Relaxed point defects in Y6MoO12 (R-3)

Each is one defect in a periodic cell, named by the atoms that it adds and removes. Nearby atoms may have rearranged, and its site needn't be the most stable one. Unless it was free, the lattice is the bulk crystal's, which may come from another functional.

N in place of one O atom (Mo4NO47Y24, charge +1), loosely relaxed in r2SCAN:
76
Lattice="-4.8751 -8.4439 0 4.8751 -8.4439 0 0 -5.6293 12.4342" pbc="T T T"
Y 0.834 -13.352 0.111
Y -2.301 -10.826 0.222
Y 1.399 -9.45 0.21
O -1.236 -12.805 0.6
O 2.056 -11.494 0.604
O -0.79 -9.341 0.647
O -3.727 -7.141 0.925
O 3.293 -8.099 1.054
O 0.523 -1.445 1.106
O -1.107 -6.853 2.055
O 1.619 -5.91 2.114
O -0.535 -4.108 2.059
O 0.8 -13.113 2.418
O -2.051 -10.947 2.512
O 1.242 -9.62 2.496
Y -1.374 -13.011 2.841
Y 2.291 -11.588 2.869
Y -0.823 -9.059 2.944
Y 1.547 -15.097 3.02
Mo -0.009 -5.608 3.132
Y 2.612 -8.066 3.295
Y -4.043 -10.521 3.375
O -0.643 -15 3.747
O 3.623 -10.04 3.745
O -2.863 -8.598 3.904
O 0.507 -7.187 4.12
O -1.683 -5.393 4.16
O 0.946 -4.407 4.228
O -1.089 -12.466 5.095
O 1.596 -11.62 5.16
O -0.484 -9.72 5.174
O 2.8 -8.136 5.549
O -4.133 -10.34 5.632
Y -0.979 -14.64 5.897
Y 3.411 -10.195 6.044
Mo 0.033 -11.292 6.19
Y -2.505 -9.01 6.163
Y 0.785 -7.793 6.394
Y 2.582 -13.702 6.45
Y -3.509 -12.29 6.462
O 0.865 -15.615 6.697
O -1.308 -7.225 6.731
O 4.027 -12.198 6.83
O -2.858 -14.344 6.869
O 0.473 -12.853 7.223
O -1.627 -10.989 7.193
O 1.046 -10.072 7.252
N 0.088 -15.723 7.817
O -1.171 -18.184 8.309
O 1.816 -17.42 8.392
O 0.714 -7.524 8.633
O 2.849 -13.802 8.686
O -3.671 -12.448 8.705
Y 4.025 -11.865 9.14
Y -1.494 -7.454 9.096
Y -2.737 -14.399 9.167
Mo 0.028 -16.869 9.259
Y -2.259 -10.877 9.493
Y 1.493 -9.425 9.508
Y 0.863 -13.386 9.591
O -1.245 -12.961 9.904
O 1.996 -11.512 9.981
O -0.726 -9.373 9.957
O -1.593 -16.347 10.168
O 0.511 -18.462 10.305
O 1.084 -15.637 10.394
O -0.557 -20.959 11.396
O 3.823 -15.278 11.361
O -3.3 -14.426 11.395
O 0.777 -13.106 11.842
O -2.001 -10.972 11.765
O 1.285 -9.569 11.794
Y -1.48 -13.044 12.203
Y 2.26 -11.559 12.239
Y -0.823 -9.135 12.192
Mo 4.818 -14.079 12.394

N in place of one O atom (Mo4NO47Y24, charge +3, atomic moments summing to 1.5 μB), loosely relaxed in r2SCAN:
76
Lattice="-4.8751 -8.4439 0 4.8751 -8.4439 0 0 -5.6293 12.4342" pbc="T T T"
Y 1.423 -9.443 0.227
Y 0.862 -13.421 0.251
Y -2.311 -10.824 0.252
O -1.223 -12.815 0.6
O 2.034 -11.506 0.594
O -0.767 -9.355 0.631
O -3.742 -7.19 0.965
O 3.294 -8.09 1.057
O 0.484 -1.493 1.089
O -1.109 -6.856 2.054
O 1.609 -5.905 2.1
O -0.545 -4.108 2.062
O 0.81 -13.119 2.466
O -2.059 -10.932 2.498
O 1.256 -9.606 2.475
Y -1.385 -12.992 2.835
Y 2.297 -11.579 2.87
Y -0.812 -9.051 2.928
Y 1.559 -15.115 3.061
Mo 0.002 -5.604 3.122
Y 2.61 -8.049 3.3
Y -4.051 -10.525 3.366
O -0.654 -14.977 3.746
O 3.62 -10.024 3.751
O -2.84 -8.614 3.926
O 0.509 -7.184 4.122
O -1.68 -5.395 4.167
O 0.947 -4.409 4.229
O -1.135 -12.394 5.087
O 1.61 -11.607 5.161
O -0.448 -9.713 5.17
O -4.126 -10.326 5.631
O 2.801 -8.106 5.575
Y -1.044 -14.531 5.826
Y 3.427 -10.17 5.995
Y -2.454 -9.057 6.121
Mo 0.058 -11.273 6.177
Y 2.609 -13.667 6.4
Y 0.776 -7.757 6.382
Y -3.512 -12.263 6.462
O 0.82 -15.637 6.68
O 4.023 -12.172 6.836
O -1.369 -7.249 6.754
O -2.868 -14.321 6.885
O 0.457 -12.917 7.143
O -1.596 -10.96 7.219
O 1.072 -10.093 7.272
N 0.125 -15.576 7.734
O -0.979 -18.105 8.259
O 1.7 -17.445 8.427
O 0.691 -7.504 8.633
O 2.835 -13.797 8.672
O -3.674 -12.41 8.724
Y 3.997 -11.95 9.117
Y -1.501 -7.44 9.096
Y -2.792 -14.376 9.202
Mo 0.087 -17.112 9.464
Y -2.187 -10.945 9.511
Y 1.419 -9.403 9.522
Y 0.869 -13.315 9.571
O -1.242 -12.965 9.88
O 2.013 -11.468 9.944
O -0.755 -9.362 9.946
O -1.528 -16.37 10.093
O 1.048 -15.666 10.243
O 0.438 -18.529 10.481
O -0.553 -20.999 11.376
O 3.78 -15.286 11.365
O -3.286 -14.454 11.415
O 0.798 -13.12 11.796
O -2.009 -10.988 11.764
O 1.287 -9.561 11.775
Y -1.463 -13.06 12.219
Y 2.273 -11.556 12.233
Y -0.826 -9.124 12.213
Mo 4.804 -14.096 12.409

N in place of one O atom (Mo4NO47Y24, charge +2, atomic moments summing to 0.7 μB), loosely relaxed in r2SCAN:
76
Lattice="-4.8751 -8.4439 0 4.8751 -8.4439 0 0 -5.6293 12.4342" pbc="T T T"
Y 0.847 -13.398 0.18
Y -2.302 -10.833 0.237
Y 1.411 -9.431 0.223
O -1.226 -12.81 0.601
O 2.03 -11.491 0.578
O -0.779 -9.345 0.637
O -3.73 -7.168 0.945
O 3.29 -8.087 1.046
O 0.505 -1.46 1.092
O -1.105 -6.852 2.052
O 1.622 -5.906 2.113
O -0.55 -4.112 2.054
O 0.81 -13.118 2.433
O -2.048 -10.938 2.51
O 1.253 -9.602 2.477
Y -1.374 -13.003 2.847
Y 2.29 -11.579 2.859
Y -0.816 -9.048 2.938
Y 1.553 -15.104 3.046
Mo -0.006 -5.604 3.126
Y 2.616 -8.045 3.298
Y -4.041 -10.512 3.372
O 3.623 -10.031 3.739
O -0.635 -14.99 3.755
O -2.848 -8.604 3.92
O 0.505 -7.184 4.118
O -1.676 -5.393 4.167
O 0.946 -4.399 4.219
O -1.101 -12.433 5.097
O 1.606 -11.607 5.151
O -0.463 -9.713 5.175
O -4.131 -10.337 5.628
O 2.797 -8.123 5.557
Y -0.982 -14.597 5.895
Y 3.416 -10.181 6.004
Mo 0.045 -11.276 6.176
Y -2.497 -9.027 6.165
Y 2.592 -13.682 6.427
Y 0.781 -7.774 6.38
Y -3.508 -12.282 6.451
O 0.805 -15.714 6.749
O -1.339 -7.23 6.743
O 4.023 -12.181 6.834
O -2.869 -14.334 6.861
O 0.484 -12.884 7.183
O -1.607 -10.977 7.205
O 1.064 -10.085 7.265
N -0.012 -15.703 7.788
O -1.078 -18.119 8.283
O 1.776 -17.439 8.43
O 0.712 -7.513 8.63
O 2.849 -13.791 8.687
O -3.665 -12.442 8.704
Y 4.023 -11.91 9.127
Y -1.493 -7.444 9.085
Y -2.743 -14.39 9.159
Mo 0.05 -17.009 9.393
Y -2.223 -10.907 9.499
Y 1.452 -9.408 9.525
Y 0.87 -13.306 9.565
O -1.242 -12.96 9.891
O 2.023 -11.475 9.963
O -0.735 -9.363 9.955
O -1.568 -16.406 10.202
O 1.03 -15.623 10.266
O 0.511 -18.52 10.364
O -0.547 -20.963 11.39
O 3.787 -15.277 11.36
O -3.302 -14.434 11.387
O 0.788 -13.108 11.808
O -2.002 -10.979 11.766
O 1.278 -9.571 11.797
Y -1.472 -13.051 12.207
Y 2.27 -11.559 12.243
Y -0.829 -9.131 12.204
Mo 4.815 -14.089 12.392

N in place of one O atom (Mo4NO47Y24, atomic moments summing to 0.7 μB), loosely relaxed in r2SCAN:
76
Lattice="-4.8751 -8.4439 0 4.8751 -8.4439 0 0 -5.6293 12.4342" pbc="T T T"
Mo 4.867 -8.455 0.003
Y 0.841 -13.416 0.175
Y -2.286 -10.893 0.206
Y 1.445 -9.475 0.212
O -1.236 -12.87 0.614
O 2.024 -11.535 0.617
O -0.776 -9.375 0.624
O -3.799 -7.231 1.033
O 0.519 -1.558 1.047
O 3.276 -8.147 1.051
O -1.083 -6.859 2.066
O 1.593 -5.95 2.058
O -0.52 -4.091 2.062
O 0.786 -13.153 2.479
O -2.027 -10.987 2.474
O 1.239 -9.659 2.481
Y -1.432 -13.046 2.867
Y 2.282 -11.629 2.896
Y -0.832 -9.11 2.903
Mo -0.002 -5.633 3.108
Y 1.459 -15.1 3.301
Y -4.045 -10.604 3.318
Y 2.586 -8.101 3.306
O -0.782 -15.011 3.682
O 3.63 -10.07 3.729
O -2.853 -8.721 3.736
O 0.519 -7.18 4.146
O -1.597 -5.307 4.15
O 1.07 -4.416 4.159
O -1.064 -12.471 5.138
O 1.596 -11.582 5.176
O -0.525 -9.701 5.182
O 1.235 -15.262 5.577
O -4.097 -10.334 5.594
O 2.838 -8.172 5.564
Y -0.853 -14.712 5.922
Y 3.425 -10.232 6.004
Y -2.605 -8.796 6.01
Mo -0.006 -11.26 6.219
Y 2.583 -13.713 6.436
Y -3.443 -12.283 6.424
Y 0.825 -7.792 6.421
O -2.843 -14.349 6.838
O 4.09 -12.182 6.84
O -1.249 -7.24 6.838
O -1.602 -10.954 7.249
O 0.51 -12.802 7.271
O 1.07 -10.037 7.263
N -0.484 -15.462 8.183
O -1.098 -18.131 8.287
O 1.639 -17.252 8.313
O 2.844 -13.801 8.705
O -3.627 -12.474 8.687
O 0.782 -7.515 8.698
Y -2.623 -14.398 9.116
Y 4.066 -11.892 9.135
Y -1.445 -7.421 9.115
Mo 0.009 -16.908 9.32
Y -2.289 -10.894 9.541
Y 1.446 -9.46 9.533
Y 0.85 -13.365 9.561
O -0.772 -9.374 9.948
O -1.243 -12.888 9.955
O 2.029 -11.521 9.964
O 0.541 -18.584 10.359
O -1.584 -16.583 10.363
O 1.078 -15.678 10.362
O -0.549 -21.014 11.39
O 3.801 -15.313 11.386
O -3.278 -14.412 11.39
O 0.788 -13.146 11.819
O -1.995 -10.994 11.821
O 1.252 -9.642 11.808
Y -1.449 -13.061 12.224
Y 2.281 -11.61 12.233
Y -0.824 -9.107 12.225

N in place of one O atom (Mo8NO95Y48, charge -1), relaxed in r2SCAN:
152
Lattice="9.7502 -5.6293 -6.2171 -9.7502 -5.6293 -6.2171 0 11.2585 -6.2171" pbc="T T T"
Y 0.829 -2.157 -15.33
Y -2.281 0.347 -15.346
Y 1.457 1.791 -15.346
O -0.775 1.874 -14.965
O -1.246 -1.622 -14.924
O 2.014 -0.273 -14.921
O 1.072 -4.412 -14.504
O -4.35 1.264 -14.509
O 3.285 3.126 -14.5
O -3.27 -3.135 -13.479
O 4.333 -1.279 -13.48
O -1.071 4.383 -13.493
O 0.78 -1.892 -13.062
O -2.029 0.27 -13.083
O 1.235 1.625 -13.077
Y -0.854 2.174 -12.712
Y -1.445 -1.792 -12.624
Y 2.261 -0.352 -12.625
Mo 4.86 -2.815 -12.43
Mo 0.001 5.621 -12.432
Y 0.838 -7.788 -12.237
Y -2.267 -5.257 -12.21
Y 1.447 -3.845 -12.225
Y -4.046 0.658 -12.234
Y 5.696 0.662 -12.224
Y -7.158 3.168 -12.231
Y 2.586 3.172 -12.225
Y -3.429 4.603 -12.219
Y 6.321 4.603 -12.232
O -1.235 -7.245 -11.825
O 2.028 -5.914 -11.835
O -0.769 -3.735 -11.808
O -6.122 1.2 -11.822
O 3.624 1.203 -11.819
O -2.862 2.54 -11.82
O 6.898 2.539 -11.819
O -5.657 4.697 -11.81
O 4.098 4.695 -11.819
O 1.08 -10.044 -11.402
O -4.354 -4.355 -11.388
O 3.28 -2.516 -11.389
O -3.81 -1.587 -11.398
O 5.942 -1.592 -11.39
O -9.229 4.081 -11.394
O 0.533 4.098 -11.382
O -1.6 5.909 -11.375
O 8.152 5.939 -11.4
O -3.279 -8.76 -10.384
O 4.358 -6.917 -10.386
O -1.121 -1.239 -10.364
O 1.641 -0.369 -10.352
O -8.153 -0.319 -10.38
N -0.479 1.521 -10.438
O 9.228 1.538 -10.382
O -5.956 7.212 -10.375
O 3.796 7.211 -10.369
O 0.789 -7.524 -9.966
O -2.02 -5.362 -9.953
O 1.259 -4.055 -9.978
O -4.107 0.921 -9.964
O 5.649 0.926 -9.955
O -6.902 3.077 -9.953
O 2.857 3.081 -9.954
O 6.12 4.421 -9.958
O -3.64 4.419 -9.944
Y -1.435 -7.413 -9.554
Y 2.283 -5.985 -9.548
Y -0.777 -3.4 -9.494
Mo -0.046 0.15 -9.452
Y -6.321 1.01 -9.543
Y 3.395 0.996 -9.534
Y -2.608 2.441 -9.526
Y 7.154 2.45 -9.538
Y -5.712 4.962 -9.532
Y 4.044 4.961 -9.542
Y -4.027 -4.963 -9.116
Y 5.7 -4.963 -9.126
Y -7.144 -2.466 -9.129
Y 2.536 -2.43 -9.102
Y -3.382 -1.017 -9.126
Y 6.311 -1.02 -9.115
Y 0.837 3.463 -9.104
Y -2.281 5.975 -9.12
Y 1.452 7.429 -9.141
O -6.117 -4.441 -8.711
O 3.628 -4.449 -8.694
O -2.855 -3.09 -8.701
O 6.897 -3.084 -8.709
O -5.646 -0.935 -8.713
O 4.102 -0.935 -8.695
O -1.248 4 -8.702
O 2.024 5.36 -8.708
O -0.778 7.506 -8.712
O -3.805 -7.232 -8.276
O 5.948 -7.226 -8.287
O 0.538 -1.758 -8.29
O -9.225 -1.55 -8.292
O 8.156 0.32 -8.286
O -1.629 0.361 -8.283
O 1.102 1.237 -8.269
O -4.356 6.887 -8.286
O 3.277 8.763 -8.288
O -8.154 -5.957 -7.271
O 1.594 -5.966 -7.272
O -0.57 -4.138 -7.252
O 9.227 -4.092 -7.27
O -5.953 1.583 -7.275
O 3.814 1.593 -7.273
O -3.293 2.511 -7.267
O 4.353 4.359 -7.271
O -1.072 10.025 -7.271
O -6.891 -2.556 -6.853
O 1.245 7.247 -6.855
O -4.099 -4.709 -6.839
O 5.662 -4.708 -6.846
O 2.895 -2.548 -6.811
O -3.629 -1.206 -6.847
O 6.134 -1.191 -6.841
O 0.771 3.752 -6.834
O -2.028 5.893 -6.844
Y -6.323 -4.619 -6.439
Y 3.424 -4.613 -6.439
Y -2.599 -3.175 -6.434
Y 7.152 -3.168 -6.437
Y -5.699 -0.661 -6.447
Y 4.052 -0.669 -6.431
Y -1.457 3.826 -6.431
Y 2.279 5.272 -6.437
Y -0.83 7.774 -6.439
Mo 4.877 2.811 -6.222
Y 0.826 -2.142 -6.097
Y -2.272 0.347 -6.029
Y 1.444 1.788 -6.028
O -1.25 -1.626 -5.592
O 2.03 -0.266 -5.602
O -0.78 1.884 -5.597
O 1.077 -4.402 -5.197
O -4.351 1.257 -5.185
O 3.274 3.13 -5.183
O -3.277 -3.152 -4.156
O 4.362 -1.277 -4.16
O -1.078 4.404 -4.16
O 0.776 -1.885 -3.736
O -2.021 0.265 -3.733
O 1.244 1.61 -3.737
Y -1.434 -1.801 -3.337
Y 2.278 -0.367 -3.339
Y -0.832 2.146 -3.33
Mo -4.874 -2.819 -3.115
Mo 4.878 -2.816 -3.116
Mo -0.002 5.625 -3.115
Mo 0.001 -0.008 -0.011

Ca in place of one Y atom (CaMo4O48Y23, charge +1), loosely relaxed in r2SCAN:
76
Lattice="-4.8751 -8.4439 0 4.8751 -8.4439 0 0 -5.6293 12.4342" pbc="T T T"
Y 0.837 -13.401 0.169
Y -2.27 -10.911 0.215
Y 1.466 -9.46 0.212
O -0.751 -9.396 0.637
O -1.228 -12.875 0.651
O 2.045 -11.523 0.651
O -3.698 -7.192 0.946
O 3.366 -8.11 1.104
O 0.548 -1.522 1.06
O -0.983 -6.868 2.031
O -0.445 -4.149 2.028
O 1.808 -5.993 2.215
O 0.833 -13.186 2.479
O -1.968 -11.035 2.52
O 1.33 -9.606 2.511
Y -1.331 -13.028 2.93
Y 2.327 -11.618 2.894
Y -0.756 -9.135 2.908
Y 1.799 -15.111 3.04
Mo 0.112 -5.603 3.149
Y -4.008 -10.554 3.313
Y 2.653 -8.096 3.358
O 3.66 -10.069 3.731
O -2.767 -8.721 3.751
O -0.28 -15.185 4.044
O 0.506 -7.183 4.131
O -1.525 -5.302 4.145
O 1.09 -4.381 4.176
O 0.849 -15.142 5.087
O -1.075 -12.423 5.152
O 1.598 -11.598 5.171
O -0.486 -9.688 5.182
O -4.141 -10.333 5.582
O 2.716 -8.184 5.562
Y 3.398 -10.187 6.01
Y -2.532 -8.985 6.014
Ca -0.985 -14.676 6.243
Mo 0.001 -11.283 6.214
Y 2.507 -13.633 6.365
Y 0.736 -7.772 6.41
Y -3.509 -12.28 6.465
O -1.458 -7.207 6.71
O 4.005 -12.19 6.819
O -3.043 -14.333 6.874
O -1.671 -10.898 7.214
O 0.488 -12.778 7.285
O 1.029 -10.051 7.282
O 1.537 -17.197 8.241
O -1.092 -18.099 8.274
O -0.558 -15.297 8.398
O 2.792 -13.793 8.652
O -3.686 -12.432 8.716
O 0.674 -7.518 8.678
Y -2.689 -14.426 9.129
Y 3.984 -11.916 9.111
Y -1.544 -7.418 9.082
Mo -0.033 -16.885 9.336
Y -2.3 -10.903 9.532
Y 1.4 -9.456 9.533
Y 0.794 -13.421 9.563
O -1.286 -12.878 9.944
O -0.825 -9.351 9.947
O 1.993 -11.518 9.972
O 0.515 -18.421 10.379
O -1.623 -16.611 10.389
O 1.108 -15.685 10.381
O -0.54 -20.98 11.387
O 3.788 -15.273 11.383
O -3.283 -14.443 11.381
O 0.796 -13.146 11.832
O -2.01 -10.987 11.799
O 1.24 -9.646 11.823
Y -1.453 -13.068 12.214
Y 2.279 -11.6 12.242
Y -0.837 -9.125 12.205
Mo -0.008 -5.649 12.397

Ca in place of one Y atom (CaMo4O48Y23, atomic moments summing to 0.9 μB), loosely relaxed in r2SCAN:
76
Lattice="-4.8751 -8.4439 0 4.8751 -8.4439 0 0 -5.6293 12.4342" pbc="T T T"
Y 0.836 -13.413 0.197
Y -2.273 -10.916 0.2
Y 1.451 -9.472 0.208
O -1.242 -12.889 0.625
O 2.03 -11.535 0.627
O -0.778 -9.38 0.62
O 3.29 -8.128 1.034
O -3.779 -7.228 1.021
O 0.535 -1.547 1.037
O -1.074 -6.851 2.054
O 1.623 -5.968 2.072
O -0.497 -4.088 2.051
O 0.798 -13.16 2.477
O -2.004 -11.018 2.481
O 1.255 -9.652 2.482
Y -1.421 -13.079 2.901
Y 2.295 -11.627 2.898
Y -0.818 -9.122 2.899
Mo 0.012 -5.633 3.102
Y 1.509 -15.108 3.273
Y -4.037 -10.62 3.302
Y 2.601 -8.092 3.313
O -0.689 -15.057 3.701
O 3.646 -10.071 3.714
O -2.841 -8.74 3.724
O 0.503 -7.174 4.134
O -1.582 -5.288 4.145
O 1.095 -4.421 4.151
O -1.036 -12.389 5.121
O 1.625 -11.593 5.181
O -0.499 -9.658 5.189
O 2.783 -8.207 5.535
O 1.312 -15.293 5.571
O -4.1 -10.351 5.582
Y 3.414 -10.225 5.99
Y -2.572 -8.883 5.995
Ca -0.835 -14.756 6.067
Mo -0.005 -11.266 6.217
Y 2.56 -13.625 6.415
Y -3.428 -12.306 6.425
Y 0.817 -7.794 6.387
O 4.099 -12.181 6.838
O -1.306 -7.215 6.81
O -2.899 -14.36 6.851
O 1.092 -10.007 7.249
O 0.528 -12.74 7.297
O -1.606 -10.931 7.251
O -1.052 -18.1 8.257
O 1.594 -17.216 8.27
O -0.498 -15.314 8.355
O 2.835 -13.792 8.687
O -3.637 -12.454 8.696
O 0.72 -7.501 8.682
Y -2.608 -14.434 9.097
Y 4.04 -11.913 9.117
Y -1.494 -7.418 9.132
Mo -0.006 -16.881 9.313
Y 0.818 -13.421 9.547
Y -2.292 -10.897 9.535
Y 1.422 -9.462 9.518
O -1.259 -12.875 9.946
O 2.018 -11.518 9.946
O -0.794 -9.367 9.943
O 0.52 -18.435 10.376
O -1.614 -16.593 10.361
O 1.11 -15.685 10.381
O -0.52 -20.982 11.377
O 3.803 -15.302 11.383
O -3.28 -14.406 11.372
O 0.779 -13.152 11.81
O -2.017 -10.993 11.804
O 1.242 -9.651 11.805
Y -1.456 -13.063 12.216
Y 2.28 -11.62 12.218
Y -0.829 -9.109 12.219
Mo 0.006 -5.637 12.424

Ca in place of one Y atom (CaMo8O96Y47, charge -1), loosely relaxed in r2SCAN:
152
Lattice="9.7502 -5.6293 -6.2171 -9.7502 -5.6293 -6.2171 0 11.2585 -6.2171" pbc="T T T"
Y 0.835 -2.152 -15.333
Y -2.284 0.351 -15.313
Y 1.414 1.797 -15.318
O -0.781 1.861 -15.003
O -1.238 -1.635 -14.932
O 2.02 -0.272 -14.936
O 1.073 -4.407 -14.497
O -4.382 1.274 -14.501
O 3.288 3.152 -14.5
O -3.279 -3.136 -13.476
O 4.349 -1.267 -13.48
O -1.058 4.496 -13.515
O 0.782 -1.882 -13.061
O -2.105 0.204 -13.097
O 1.283 1.624 -13.089
Y -1.449 -1.791 -12.653
Y 2.262 -0.324 -12.655
Ca -0.841 2.119 -12.641
Mo -4.875 -2.815 -12.429
Mo 4.872 -2.81 -12.437
Mo -0.005 5.625 -12.437
Y 0.831 -7.78 -12.218
Y -2.279 -5.275 -12.215
Y 1.448 -3.827 -12.221
Y -4.04 0.673 -12.22
Y 5.702 0.663 -12.221
Y -7.151 3.17 -12.227
Y 2.567 3.177 -12.227
Y -3.412 4.6 -12.226
Y 6.312 4.61 -12.223
O -1.247 -7.252 -11.809
O 2.022 -5.894 -11.814
O -0.776 -3.745 -11.809
O -6.13 1.194 -11.804
O 3.634 1.204 -11.802
O -2.902 2.542 -11.799
O 6.897 2.546 -11.813
O -5.652 4.7 -11.813
O 4.089 4.699 -11.81
O 1.077 -10.037 -11.399
O -4.355 -4.366 -11.387
O 3.283 -2.499 -11.384
O -3.817 -1.608 -11.37
O 5.952 -1.589 -11.389
O -9.226 4.083 -11.391
O 8.149 5.94 -11.404
O -1.604 5.965 -11.387
O 0.546 4.165 -11.348
O -3.293 -8.765 -10.38
O 4.356 -6.891 -10.373
O -1.073 -1.217 -10.372
O -8.156 -0.327 -10.368
O 1.599 -0.318 -10.373
O 9.229 1.535 -10.376
O -5.942 7.227 -10.377
O 3.793 7.222 -10.375
O -0.501 1.565 -10.303
O 0.781 -7.506 -9.951
O -2.02 -5.362 -9.951
O 1.247 -4.011 -9.951
O -4.102 0.928 -9.934
O 5.655 0.927 -9.948
O -6.892 3.081 -9.95
O 2.842 3.084 -9.947
O -3.632 4.444 -9.949
O 6.113 4.422 -9.95
Y -2.596 2.465 -9.561
Y -1.446 -7.439 -9.528
Y 2.28 -5.984 -9.533
Y -0.825 -3.476 -9.524
Y -6.325 1.014 -9.536
Y 3.422 1.022 -9.534
Y 7.154 2.457 -9.538
Y -5.708 4.973 -9.544
Y 4.037 4.967 -9.54
Mo 4.87 -8.439 -9.324
Mo 0 0.013 -9.326
Y -4.039 -4.972 -9.113
Y 5.702 -4.967 -9.114
Y -7.157 -2.459 -9.114
Y 2.589 -2.448 -9.112
Y -3.423 -1.016 -9.107
Y 6.322 -1.018 -9.112
Y 0.821 3.469 -9.105
Y -2.28 5.994 -9.118
Y 1.446 7.422 -9.132
O -6.117 -4.427 -8.702
O 3.629 -4.424 -8.703
O -2.852 -3.084 -8.701
O 6.894 -3.082 -8.702
O -5.657 -0.931 -8.698
O 4.099 -0.925 -8.703
O -1.253 4.019 -8.699
O 2.021 5.359 -8.697
O -0.777 7.516 -8.701
O -3.794 -7.227 -8.284
O 5.955 -7.216 -8.28
O -9.231 -1.544 -8.277
O 0.533 -1.538 -8.276
O -1.599 0.303 -8.266
O 8.153 0.32 -8.278
O 1.095 1.214 -8.262
O -4.357 6.905 -8.276
O 3.269 8.77 -8.286
O -8.153 -5.949 -7.267
O 1.607 -5.942 -7.264
O 9.224 -4.087 -7.266
O -5.956 1.594 -7.263
O 3.803 1.586 -7.259
O -3.285 2.499 -7.267
O 4.347 4.347 -7.263
O -1.066 10.029 -7.269
O -0.509 -4.036 -7.245
O -4.097 -4.704 -6.843
O 5.648 -4.702 -6.841
O -6.898 -2.547 -6.837
O 2.86 -2.537 -6.842
O -3.634 -1.205 -6.836
O 6.122 -1.201 -6.839
O 0.773 3.743 -6.835
O -2.023 5.901 -6.838
O 1.244 7.246 -6.843
Y -6.323 -4.615 -6.43
Y 3.41 -4.606 -6.423
Y -2.584 -3.182 -6.421
Y 7.153 -3.178 -6.428
Y -5.705 -0.66 -6.427
Y 4.044 -0.659 -6.423
Y -1.455 3.832 -6.429
Y 2.278 5.272 -6.429
Y -0.829 7.787 -6.432
Mo 9.748 -5.628 -6.215
Y 0.821 -2.161 -6.016
Y -2.282 0.356 -6.006
Y 1.448 1.79 -6.003
O -1.252 -1.607 -5.585
O 2.025 -0.269 -5.586
O -0.782 1.888 -5.591
O 1.09 -4.368 -5.184
O -4.353 1.273 -5.174
O 3.269 3.128 -5.17
O 4.349 -1.267 -4.152
O -1.078 4.404 -4.151
O -3.276 -3.127 -4.15
O 0.773 -1.881 -3.727
O -2.024 0.273 -3.728
O 1.241 1.616 -3.726
Y -1.449 -1.792 -3.316
Y 2.279 -0.36 -3.317
Y -0.833 2.153 -3.318
Mo 4.871 -2.817 -3.111
Mo -0.002 5.628 -3.108

Ti in place of one Mo atom (Mo3O48TiY24, charge +2), loosely relaxed in r2SCAN:
76
Lattice="-4.8751 -8.4439 0 4.8751 -8.4439 0 0 -5.6293 12.4342" pbc="T T T"
Y 0.837 -13.137 0.128
Y -2.304 -10.841 0.202
Y 1.488 -9.42 0.202
O 0.747 -15.39 0.532
O -1.261 -12.824 0.647
O 2.104 -11.454 0.656
O -0.748 -9.354 0.667
O 3.214 -8.132 0.972
O 0.477 -1.731 1.074
O -1.218 -6.841 2.079
O 1.582 -5.977 2.095
O -0.54 -4.145 2.063
O 0.789 -13.138 2.448
O -2.017 -10.961 2.509
O 1.237 -9.655 2.503
Y -1.431 -13.028 2.91
Y 2.296 -11.627 2.913
Y -0.837 -9.066 2.944
Mo -0.036 -5.642 3.124
Y 2.592 -8.041 3.248
Y -4.046 -10.63 3.316
Y 1.463 -15.044 3.402
O -0.764 -14.986 3.723
O 3.623 -10.044 3.718
O -2.909 -8.694 3.712
O 0.465 -7.22 4.115
O -1.607 -5.291 4.194
O 1.04 -4.432 4.166
O -1.098 -12.504 5.196
O 1.565 -11.58 5.154
O -0.534 -9.707 5.196
O 1.245 -15.253 5.602
O -4.114 -10.341 5.587
O 2.832 -8.16 5.55
Y -0.855 -14.741 6.005
Y 3.398 -10.222 5.997
Y -2.603 -8.817 6.027
Mo 0.003 -11.266 6.227
Y -3.401 -12.305 6.404
Y 0.808 -7.827 6.403
Y 2.605 -13.714 6.456
O 4.098 -12.16 6.844
O -1.246 -7.246 6.84
O -2.879 -14.374 6.868
O -1.62 -10.934 7.246
O 0.536 -12.78 7.294
O 1.086 -10.062 7.269
O -1.101 -18.094 8.247
O 1.615 -17.206 8.279
O -0.526 -15.354 8.253
O 2.899 -13.804 8.726
O -3.617 -12.499 8.709
O 0.794 -7.576 8.703
Y 4.107 -11.85 9.034
Y -1.443 -7.456 9.107
Y -2.606 -14.467 9.173
Mo -0.003 -16.852 9.295
Y -2.279 -10.909 9.498
Y 1.521 -9.514 9.538
Y 0.863 -13.394 9.551
O -1.234 -12.884 9.938
O -0.716 -9.429 9.937
O 2.184 -11.575 10.053
O 0.513 -18.47 10.29
O -1.566 -16.595 10.371
O 1.044 -15.663 10.369
O 3.729 -15.418 11.341
O -3.192 -14.524 11.493
O -0.106 -20.838 11.776
O 0.762 -13.109 11.8
O -2.027 -10.966 11.788
O 1.29 -9.689 11.811
Y -1.449 -13.05 12.19
Y -0.779 -9.146 12.247
Y 2.321 -11.66 12.331
Ti -0.078 -5.987 12.432
